Relaxed structures: F-43m GaAs(110) on I-43d Bi4Si3O12(110)

6 cells of GaAs(110) on 2 of Bi4Si3O12(110), with [1-1-1] along [001]; the film is strained by +4.6% and +4.6% in the plane and −2.0% along its normal. The learned potential PET-MAD placed the film on the substrate, for up to three pairs of terminations. DFT then relaxed up to 6 Å on each side of the interface, with the rest of the substrate held and the rest of the film rigid, and the same atoms of each slab alone.

The interface (72 As, 40 Bi, 72 Ga, 120 O and 30 Si atoms), relaxed in r2SCAN+rVV10:
334
Lattice="5.9114 8.3599 0 -11.8227 8.3599 0 0 0 56" pbc="T T F"
O -1.236 4.658 7.018
O -4.192 13.018 7.018
Bi -3.455 4.82 7.733
Bi -6.41 13.18 7.733
O -7.724 11.581 7.977
O 1.143 11.581 7.977
O -0.188 2.297 8.161
O -3.144 10.657 8.161
Si -0.736 3.811 8.293
Si -3.691 12.171 8.293
Bi -8.194 7.048 8.634
Bi 0.673 7.048 8.634
O -7.641 9.061 8.886
O 1.226 9.061 8.886
O -2.216 3.698 9.058
O -4.374 8.1 9.133
O 4.493 8.1 9.133
O -5.171 12.058 9.058
O 0.283 4.697 9.239
Si -8.014 10.589 9.233
Si 0.853 10.589 9.233
O -2.673 13.057 9.239
Bi 0.358 1.004 9.681
O -6.477 6.398 9.662
O 2.39 6.398 9.662
Bi -2.597 9.363 9.681
O -9.592 10.727 9.67
O -0.724 10.727 9.67
O -4.009 5.55 9.814
O -6.965 13.91 9.814
Si -4.938 6.907 10.037
Si 3.929 6.907 10.037
O -9.375 7.369 10.352
O -0.508 7.369 10.352
O -7.22 11.001 10.619
O 1.647 11.001 10.619
Bi 1.614 4.24 10.92
Bi -1.341 12.6 10.92
Bi -2.781 4.132 11.205
Bi -5.736 12.492 11.205
O 0.068 2.558 11.418
O -2.888 10.918 11.418
O -5.048 7.352 11.601
O 3.819 7.352 11.601
Si -9.602 6.8 11.872
Si -0.735 6.8 11.872
O 0.095 5.418 12.11
O -2.313 6.495 12.077
Bi -6.936 9.034 12.138
Bi 1.931 9.034 12.138
O -2.861 13.778 12.11
O -5.269 14.855 12.077
O -2.307 2.07 12.409
O -5.262 10.43 12.409
O -4.351 4.595 12.662
O -7.307 12.955 12.662
Si -0.73 2.074 12.799
Si -3.685 10.434 12.799
O -9.065 7.901 12.951
O -0.198 7.901 12.951
O -0.198 0.612 13.216
O -3.153 8.972 13.216
Bi -3.955 6.947 13.426
Bi 4.912 6.947 13.426
O 2.121 4.018 13.466
O -7.96 10.407 13.496
O 0.907 10.407 13.496
O -0.835 12.378 13.466
Si -5.172 3.658 13.694
Si -8.128 12.017 13.694
O -6.109 8.207 14.011
O 2.758 8.207 14.011
O -0.571 3.067 14.084
O -3.526 11.426 14.084
Bi 0.479 4.916 14.599
Bi -9.866 9.096 14.599
Bi -0.999 9.096 14.599
Bi -2.477 13.275 14.599
O -2.049 7.247 15.114
O -5.004 15.606 15.114
O -4.631 4.027 15.188
O -7.587 12.387 15.188
Si -6.65 7.837 15.504
Si 2.217 7.837 15.504
O -6.482 6.228 15.702
O 2.385 6.228 15.702
O -8.224 8.198 15.733
O 0.643 8.198 15.733
Bi -2.477 2.767 15.772
Bi -5.432 11.127 15.772
O -1.676 4.792 15.983
O -4.631 13.152 15.983
O 1.28 3.721 16.247
O -1.676 12.081 16.247
Si -2.217 6.27 16.409
Si -5.172 14.63 16.409
O -5.786 8.717 16.571
O 3.081 8.717 16.571
O -3.791 6.287 16.836
O -6.746 14.647 16.836
Bi -5.433 4.857 17.046
Bi 3.434 4.857 17.046
O -0.835 2.234 17.116
O -10.219 9.609 17.086
O -1.352 9.609 17.086
O -3.791 10.594 17.116
Si 0.739 2.613 17.314
Si -2.217 10.972 17.314
O -3.526 3.246 17.631
O -6.482 11.606 17.631
O -1.352 6.754 17.704
O -4.308 15.114 17.704
Bi -8.826 8.36 18.219
Bi -4.392 8.36 18.219
Bi 0.041 8.36 18.219
Bi 4.475 8.36 18.219
O -5.786 6.754 18.734
O 3.081 6.754 18.734
O 0.907 3.246 18.807
O -2.049 11.606 18.807
Si -3.695 2.612 19.124
Si -6.65 10.972 19.124
O -8.224 10.594 19.322
O 0.643 10.594 19.322
Bi -0.999 4.857 19.392
O -5.786 9.609 19.353
O 3.081 9.609 19.353
Bi -3.955 13.217 19.392
O -8.224 6.287 19.602
O 0.643 6.288 19.602
O -10.165 8.722 19.908
O -1.325 8.675 19.921
Si -6.66 6.287 20.046
Si 2.213 6.269 19.999
O -3.155 3.801 20.073
O -6.159 12.073 20.231
O -6.12 4.82 20.494
O 2.774 4.817 20.495
O -3.785 8.071 20.741
O 5.131 8.324 20.679
Bi -9.868 11.105 20.651
Bi -0.967 11.13 20.694
O -5.089 14.589 20.669
O -1.949 6.186 20.823
Si -11.063 7.828 20.943
Si -2.199 7.792 20.986
O 0.003 4.143 21.188
O 2.338 7.338 21.231
O -3.228 12.362 21.301
O -6.593 7.276 21.383
Bi -3.912 4.834 21.816
Bi 3.438 9.199 21.776
Bi -6.999 13.251 21.852
Bi -5.321 9.039 22.036
O 1.026 11.28 22.163
O -2.267 3.58 22.54
O -10.476 8.106 22.452
O -1.731 8.213 22.489
Si -0.645 3.776 22.635
O -7.867 11.43 22.637
Bi 0.652 6.869 22.773
O -0.145 2.221 22.864
Si -3.674 12.178 22.851
O -5.285 12.506 23.116
O -3.584 10.56 23.209
O 4.384 8.001 23.286
O 1.3 8.93 23.277
Bi -7.811 6.769 23.384
O -7.075 9.083 23.608
Si 0.765 10.458 23.576
O -4.401 7.874 23.728
O -0.305 4.861 23.758
O -6.017 5.808 23.765
O 2.322 6.244 23.801
O -0.831 10.544 23.774
O -2.904 13.172 23.858
Si -7.886 10.463 23.961
Bi -11.224 9.105 24.129
O -3.416 5.456 24.201
Bi -2.366 9.201 24.291
Si 3.624 7.016 24.356
O -9.401 10.139 24.389
O -7.117 14.115 24.419
Si -4.703 6.444 24.513
O 1.596 11.114 24.798
Bi -2.446 3.684 25.03
O -7.126 11.202 25.299
Bi -5.694 12.93 25.314
O 3.338 7.957 25.622
O -4.968 6.533 26.09
As 1.497 5.514 27.048
As -8.296 8.253 26.971
As -4.345 9.917 26.996
As -0.479 11.387 27.021
Ga -6.859 10.3 27.119
As -6.221 15.27 27.331
Ga -5.118 5.198 27.381
Ga 3.096 7.43 27.37
As -2.632 4.64 27.597
Ga -10.562 8.739 27.737
Ga -2.78 11.685 27.73
Ga -0.706 6.179 27.772
Ga 0.058 10.05 29.046
As -7.38 11.931 29.035
As 0.51 2.238 29.135
Ga 2.008 4.304 29.108
Ga -3.952 8.582 29.074
As 2.468 9.181 29.053
Ga -1.969 2.835 29.155
Ga -7.864 7.16 29.167
As -1.459 8.001 29.16
As -5.462 6.575 29.317
As -3.416 13.448 29.255
Ga -5.85 13.947 29.299
As -2.425 4.335 31.115
Ga -4.875 5.022 31.147
As 1.502 5.72 31.103
Ga -0.943 6.426 31.108
Ga 2.947 7.811 31.091
As -8.391 8.554 31.134
Ga -10.835 9.166 31.143
As -4.406 9.941 31.111
Ga -6.873 10.591 31.084
As -0.425 11.325 31.126
Ga -2.872 11.957 31.163
As -6.428 15.476 31.152
As 0.511 2.264 33.079
Ga -1.94 2.926 33.079
Ga 2.001 4.319 33.079
As -5.4 6.444 33.079
Ga -7.851 7.106 33.079
As -1.459 7.837 33.079
Ga -3.91 8.499 33.079
As 2.482 9.231 33.079
Ga 0.031 9.892 33.079
As -7.371 12.017 33.079
As -3.43 13.411 33.079
Ga -5.88 14.072 33.079
As -2.444 4.354 35.035
Ga -4.895 5.016 35.036
As 1.496 5.747 35.035
Ga -0.954 6.409 35.036
Ga 2.987 7.802 35.036
As -8.356 8.534 35.035
Ga -10.807 9.195 35.036
As -4.415 9.927 35.035
Ga -6.866 10.589 35.036
As -0.474 11.321 35.035
Ga -2.925 11.982 35.036
As -6.385 15.501 35.035
As 0.511 2.264 36.992
Ga -1.94 2.926 36.993
Ga 2.001 4.319 36.993
As -5.4 6.444 36.992
Ga -7.851 7.106 36.993
As -1.459 7.837 36.992
Ga -3.91 8.499 36.993
As 2.482 9.231 36.992
Ga 0.031 9.892 36.993
As -7.371 12.017 36.992
As -3.43 13.411 36.992
Ga -5.88 14.072 36.993
As -2.444 4.354 38.95
Ga -4.895 5.016 38.95
As 1.496 5.747 38.95
Ga -0.954 6.409 38.95
Ga 2.987 7.802 38.95
As -8.356 8.534 38.95
Ga -10.807 9.195 38.95
As -4.415 9.927 38.95
Ga -6.866 10.589 38.95
As -0.474 11.321 38.95
Ga -2.925 11.982 38.95
As -6.385 15.501 38.95
As 0.511 2.264 40.906
Ga -1.94 2.926 40.907
Ga 2.001 4.319 40.907
As -5.4 6.444 40.906
Ga -7.851 7.106 40.907
As -1.459 7.837 40.906
Ga -3.91 8.499 40.907
As 2.482 9.231 40.906
Ga 0.031 9.892 40.907
As -7.371 12.017 40.906
As -3.43 13.411 40.906
Ga -5.88 14.072 40.907
As -2.444 4.354 42.863
Ga -4.895 5.016 42.864
As 1.496 5.747 42.863
Ga -0.954 6.409 42.864
Ga 2.987 7.802 42.864
As -8.356 8.534 42.863
Ga -10.807 9.195 42.864
As -4.415 9.927 42.863
Ga -6.866 10.589 42.864
As -0.474 11.321 42.863
Ga -2.925 11.982 42.864
As -6.385 15.501 42.863
As 0.519 2.244 44.83
Ga -1.936 2.918 44.813
Ga 2.005 4.311 44.813
As -5.392 6.424 44.83
Ga -7.847 7.098 44.813
As -1.451 7.817 44.83
Ga -3.906 8.491 44.813
As 2.49 9.21 44.83
Ga 0.034 9.884 44.813
As -7.362 11.997 44.83
As -3.422 13.39 44.83
Ga -5.877 14.064 44.813
As -2.453 4.371 46.784
Ga -4.9 5.023 46.848
As 1.488 5.765 46.784
Ga -0.959 6.417 46.848
Ga 2.982 7.81 46.848
As -8.364 8.551 46.784
Ga -10.812 9.203 46.848
As -4.424 9.945 46.784
Ga -6.871 10.596 46.848
As -0.483 11.338 46.784
Ga -2.93 11.99 46.848
As -6.394 15.518 46.784
Ga -1.811 2.541 48.271
Ga 2.13 3.934 48.271
Ga -7.722 6.721 48.271
Ga -3.781 8.114 48.271
Ga 0.16 9.508 48.271
Ga -5.752 13.688 48.271
As 0.55 2.129 48.912
As -5.361 6.309 48.912
As -1.42 7.702 48.912
As 2.521 9.096 48.912
As -7.332 11.882 48.912
As -3.391 13.276 48.912

The strained slab of F-43m GaAs(110) alone (72 As and 72 Ga atoms), relaxed in r2SCAN+rVV10:
144
Lattice="5.9114 8.3599 0 -11.8227 8.3599 0 0 0 35.84" pbc="T T F"
As -2.394 4.259 6.994
As 1.545 5.654 6.996
As -8.304 8.443 6.996
As -4.362 9.836 6.995
As -0.422 11.228 6.995
As -6.335 15.409 6.996
Ga -4.75 4.658 7.645
Ga -0.811 6.05 7.645
Ga 3.13 7.443 7.645
Ga -10.661 8.838 7.645
Ga -6.719 10.232 7.645
Ga -2.778 11.625 7.646
As 0.511 2.317 9.107
Ga -1.934 2.965 9.05
Ga 2.007 4.358 9.051
As -5.399 6.498 9.107
Ga -7.844 7.146 9.051
As -1.459 7.89 9.107
Ga -3.904 8.539 9.051
As 2.482 9.283 9.107
Ga 0.037 9.932 9.051
As -7.37 12.071 9.107
As -3.429 13.465 9.108
Ga -5.874 14.113 9.051
As -2.429 4.362 11.06
Ga -4.881 5.034 11.078
As 1.511 5.756 11.06
Ga -0.941 6.427 11.079
Ga 3 7.82 11.079
As -8.34 8.543 11.061
Ga -10.793 9.214 11.079
As -4.399 9.936 11.061
Ga -6.852 10.607 11.078
As -0.458 11.329 11.061
Ga -2.911 12.001 11.079
As -6.37 15.509 11.061
As 0.521 2.289 13.027
Ga -1.929 2.95 13.027
Ga 2.011 4.344 13.027
As -5.39 6.469 13.027
Ga -7.841 7.13 13.027
As -1.449 7.862 13.027
Ga -3.9 8.523 13.027
As 2.492 9.255 13.027
Ga 0.041 9.917 13.027
As -7.36 12.042 13.027
As -3.419 13.435 13.027
Ga -5.87 14.097 13.027
As -2.434 4.379 14.984
Ga -4.885 5.04 14.984
As 1.507 5.772 14.984
Ga -0.944 6.434 14.984
Ga 2.997 7.827 14.984
As -8.346 8.559 14.984
Ga -10.796 9.22 14.984
As -4.405 9.952 14.984
Ga -6.856 10.613 14.984
As -0.464 11.345 14.984
Ga -2.915 12.007 14.984
As -6.375 15.525 14.984
As 0.521 2.289 16.941
Ga -1.929 2.95 16.941
Ga 2.011 4.344 16.941
As -5.39 6.469 16.941
Ga -7.841 7.13 16.941
As -1.449 7.862 16.941
Ga -3.9 8.523 16.941
As 2.492 9.255 16.941
Ga 0.041 9.917 16.941
As -7.36 12.042 16.941
As -3.419 13.435 16.941
Ga -5.87 14.097 16.941
As -2.434 4.379 18.898
Ga -4.885 5.04 18.898
As 1.507 5.772 18.898
Ga -0.944 6.434 18.898
Ga 2.997 7.827 18.898
As -8.346 8.559 18.898
Ga -10.796 9.22 18.898
As -4.405 9.952 18.898
Ga -6.856 10.613 18.898
As -0.464 11.345 18.898
Ga -2.915 12.007 18.898
As -6.375 15.525 18.898
As 0.521 2.289 20.855
Ga -1.929 2.95 20.855
Ga 2.011 4.344 20.855
As -5.39 6.469 20.855
Ga -7.841 7.13 20.855
As -1.449 7.862 20.855
Ga -3.9 8.523 20.855
As 2.492 9.255 20.855
Ga 0.041 9.917 20.855
As -7.36 12.042 20.855
As -3.419 13.435 20.855
Ga -5.87 14.097 20.855
As -2.434 4.379 22.812
Ga -4.885 5.04 22.812
As 1.507 5.772 22.812
Ga -0.944 6.434 22.812
Ga 2.997 7.827 22.812
As -8.346 8.559 22.812
Ga -10.796 9.22 22.812
As -4.405 9.952 22.812
Ga -6.856 10.613 22.812
As -0.464 11.345 22.812
Ga -2.915 12.007 22.812
As -6.375 15.525 22.812
As 0.529 2.268 24.779
Ga -1.926 2.942 24.761
Ga 2.015 4.336 24.761
As -5.382 6.448 24.779
Ga -7.837 7.122 24.761
As -1.441 7.842 24.779
Ga -3.896 8.515 24.761
As 2.5 9.235 24.779
Ga 0.045 9.909 24.761
As -7.352 12.021 24.779
As -3.411 13.415 24.779
Ga -5.867 14.089 24.761
As -2.443 4.396 26.733
As 1.498 5.789 26.733
As -8.354 8.576 26.733
As -4.413 9.969 26.733
As -0.473 11.362 26.733
As -6.384 15.542 26.733
Ga -4.89 5.048 26.796
Ga -0.949 6.441 26.796
Ga 2.992 7.834 26.796
Ga -10.802 9.228 26.796
Ga -6.861 10.621 26.796
Ga -2.92 12.014 26.796
Ga -1.801 2.566 28.22
Ga 2.14 3.959 28.22
Ga -7.712 6.746 28.22
Ga -3.771 8.139 28.22
Ga 0.17 9.532 28.22
Ga -5.742 13.712 28.22
As 0.56 2.154 28.861
As -5.351 6.334 28.861
As -1.41 7.727 28.861
As 2.531 9.12 28.861
As -7.322 11.907 28.861
As -3.381 13.3 28.861
